Zr3TaSi2 (P-3m1)

Zr3TaSi2 was modelled from Ti3TaSn2 (P-3m1; itself a constructed crystal) by replacing Ti by Zr, then replacing Sn by Si.

The geometry is from r2SCAN (VASP, 500 eV cutoff) under symmetry constraints. Single-point runs followed with the hybrid HSE06 (VASP) and RPA@r2SCAN (VASP). Values from PBEsol (VASP) follow a separate relaxation.

Computing times, on virtual CPUs of a shared AMD EPYC server
Method | k-points | One run
r2SCAN (VASP) | 8×8×6 | 4.9 min on 1 CPU
PBEsol (VASP) | 8×8×6 | 94 s on 1 CPU
TPSS (VASP) | 8×8×6 | 4.5 min on 1 CPU
HSE06 (VASP) | 6×6×6 | 8.3 min on 16 CPUs
RPA@r2SCAN (VASP) | n/a | 68 min on 16 CPUs
One run is the wall time to compute the 6-atom cell from scratch, at fixed geometry with those k-points, plus any analysis of its bands, orbitals and charges, which differs between methods. HSE06 (VASP) takes its exact exchange from every second k-point along each axis. The RPA's time for a cell covers about twenty starts of its program, on the primitive cell and several k-meshes, which count as one run.

The RPA's numerical error is about 5 meV per atom in a crystal with a clear gap and 15 in one without, or at times three times that, so it doesn't resolve smaller differences. HSE06 tends to make a metal's bands too wide and its moments too large, so a GGA is often nearer to measurement. The density of states is a broadened average over interpolated bands, and can be 20% or more from the value at the Fermi level itself.

The crystal is trigonal, P-3m1 (No. 164), with a = 4.731 Å, c = 5.665 Å. Its sites are Zr 1a (0, 0, 0), 2d (1/3, 2/3, 0.274); Si 2d (2/3, 1/3, 0.243); Ta 1b (0, 0, 1/2).

Formation energy (eV/atom): r2SCAN gives −0.519, PBEsol gives −0.559, RPA@r2SCAN gives −0.490
Volume per atom (Å³): r2SCAN gives 18.30, PBEsol gives 17.85
Density of states at E_F (states/eV per atom): r2SCAN gives 0.56, HSE06 gives 0.35, PBEsol gives 0.64

It has no band gap in r2SCAN, and the states at the Fermi level are mainly Zr d and Ta d. It has none in HSE06 either.

At 0 K, the machine-learned potential PET-OMat-S finds no imaginary vibration in a supercell of 48 atoms.